Relaxed surfaces of Zn7Mg12Cu2 (P-3)

Miller indices refer to the conventional cell with roughly a = 5.2 Å, c = 15.8 Å. A slab's termination, or an adsorbate's site, needn't be the most stable one. Unless it was free, the lattice is the bulk crystal's, which may come from another functional.

A (0001) slab (2 Cu, 12 Mg and 7 Zn atoms), relaxed in r2SCAN:
21
Lattice="5.2187 0 0 -2.6094 4.5195 0 0 0 27.5228" pbc="T T F"
Mg 3.512 0.048 7.073
Mg 0.895 1.454 7.073
Mg 3.421 3.018 7.073
Mg 0 3.013 9.388
Cu 0 0 9.493
Mg 2.609 1.507 9.993
Zn 0.013 1.505 11.663
Zn -1.312 3.755 11.663
Zn 1.299 3.778 11.663
Mg 2.609 1.507 13.229
Zn 0 0 13.761
Mg 0 3.013 14.293
Zn 1.31 0.741 15.86
Zn 3.922 0.764 15.86
Zn 2.596 3.014 15.86
Mg 0 3.013 17.53
Cu 0 0 18.03
Mg 2.609 1.507 18.135
Mg -0.812 1.502 20.449
Mg 1.715 3.066 20.449
Mg -0.903 4.472 20.449

A (10-10) slab (6 Cu, 36 Mg and 21 Zn atoms), relaxed in r2SCAN:
63
Lattice="5.2187 0 0 0 15.8577 0 0 0 26.3721" pbc="T T F"
Mg 4.501 4.092 6.835
Mg 1.653 5.797 6.981
Mg 0.848 12.168 7.075
Mg 3.676 10.301 7.186
Zn 3.428 13.083 7.333
Mg 5.176 15.265 7.385
Zn 1.225 2.089 7.891
Zn 3.91 1.861 8.038
Mg 4.22 6.695 8.27
Mg 1.037 9.114 8.257
Zn 2.54 15.687 8.489
Cu 2.62 4.09 8.782
Cu 2.446 11.496 9.176
Zn 1.288 13.751 9.486
Zn 3.835 13.816 9.705
Mg 1.663 6.562 9.9
Mg 5.184 3.74 10.012
Mg 3.482 9.091 10.014
Mg 5.102 11.479 9.998
Mg 5.21 0.484 10.243
Zn 2.567 1.965 10.181
Mg 2.552 4.323 11.588
Mg 4.367 6.594 11.582
Mg 0.945 9.287 11.648
Mg 2.582 15.321 11.734
Mg 2.592 12.087 11.817
Zn 0.005 13.657 11.773
Zn 1.281 2.073 12.365
Zn 3.897 2.092 12.411
Cu 5.207 4.289 13.018
Zn 0 0 13.186
Mg 1.641 6.622 13.206
Mg 3.578 9.236 13.166
Cu 0.012 11.569 13.354
Zn 1.322 13.766 13.961
Zn 3.937 13.784 14.007
Mg 2.636 0.536 14.638
Zn 5.213 2.201 14.599
Mg 2.626 3.77 14.555
Mg 4.274 6.571 14.724
Mg 0.851 9.264 14.79
Mg 2.667 11.535 14.784
Mg 0.009 15.374 16.129
Zn 2.652 13.893 16.191
Mg 0.116 4.379 16.374
Mg 1.736 6.767 16.358
Mg 0.034 12.118 16.36
Mg 3.556 9.295 16.472
Zn 1.384 2.041 16.667
Zn 3.93 2.106 16.886
Cu 2.773 4.362 17.196
Cu 2.599 11.768 17.591
Zn 2.679 0.171 17.883
Mg 4.182 6.744 18.115
Mg 0.999 9.163 18.103
Zn 1.308 13.997 18.334
Zn 3.993 13.769 18.481
Mg 0.042 0.592 18.987
Zn 1.791 2.775 19.039
Mg 1.543 5.556 19.186
Mg 4.37 3.69 19.297
Mg 3.566 10.061 19.391
Mg 0.718 11.765 19.537

A (2-1-11) slab (8 Cu, 48 Mg and 28 Zn atoms), relaxed in r2SCAN:
84
Lattice="9.0391 0 0 4.5195 16.071 0 0 0 25.3016" pbc="T T F"
Zn 3.652 12.94 7.536
Mg 7.433 10.919 8.121
Zn 0.84 1.584 8.201
Mg 5.958 8.439 8.209
Mg 3.033 8.534 8.298
Mg 9.081 8.451 8.288
Mg 10.589 11.364 8.404
Cu 4.59 10.861 8.578
Mg 4.473 5.783 8.729
Zn 6.005 13.116 8.667
Mg 10.492 5.558 8.784
Mg 7.539 5.799 8.778
Mg 10.686 14.609 8.779
Zn 4.522 15.16 8.752
Mg 7.366 15.683 8.925
Zn 7.536 1.06 9.217
Mg 6.095 3.306 9.261
Mg 2.97 2.85 9.472
Zn 8.374 12.996 9.532
Cu 8.91 3.336 9.684
Zn 5.179 0.947 10.121
Zn 3.837 12.922 10.076
Zn 0.652 0.912 10.643
Cu 9.057 10.54 10.719
Mg 3.043 10.439 10.819
Mg 7.55 8.159 10.92
Mg 6.039 11.056 10.873
Mg 10.469 8.067 11.008
Mg 4.604 8.051 11.072
Zn 10.533 12.675 11.074
Zn 9.025 14.793 11.267
Mg 6.013 14.286 11.37
Mg 3.042 5.418 11.514
Mg 8.969 5.444 11.492
Mg 12.055 15.27 11.509
Zn 3.003 0.816 11.649
Mg 6.001 5.28 11.598
Mg 7.498 2.432 11.926
Cu 4.476 2.957 11.962
Mg 1.442 3.039 12.108
Zn 8.21 12.529 12.137
Zn 3.72 12.464 12.564
Zn 5.319 0.641 12.738
Zn 0.829 0.576 13.165
Mg 7.597 10.066 13.193
Cu 4.563 10.149 13.339
Mg 10.58 10.674 13.376
Mg 3.039 7.825 13.704
Zn 6.037 12.289 13.652
Mg 5.997 7.687 13.788
Mg 9.109 7.662 13.81
Mg 10.543 13.906 13.792
Mg 7.546 14.89 13.932
Zn 4.534 14.383 14.035
Zn 7.545 0.43 14.227
Mg 4.435 5.054 14.23
Mg 7.609 5.039 14.293
Mg 3 2.049 14.429
Mg 1.489 4.947 14.381
Mg 5.996 2.667 14.483
Cu 9.021 2.566 14.582
Zn 8.387 12.194 14.659
Zn 5.202 0.183 15.225
Zn 3.86 12.158 15.181
Cu 9.168 9.769 15.617
Zn 0.665 0.11 15.77
Mg 6.069 10.255 15.83
Mg 2.944 9.799 16.04
Zn 10.542 12.045 16.084
Mg 6.192 13.493 16.377
Mg 10.54 7.306 16.523
Mg 7.586 7.547 16.518
Zn 9.037 14.016 16.549
Mg 11.911 14.567 16.523
Mg 4.566 7.322 16.573
Zn 7.553 16.06 16.634
Cu 4.449 2.245 16.724
Mg 7.49 1.742 16.898
Mg 6.006 4.571 17.004
Mg 8.997 4.655 17.013
Mg 3.082 4.666 17.092
Zn 8.199 11.521 17.1
Mg 1.606 2.186 17.181
Zn 5.387 0.166 17.765
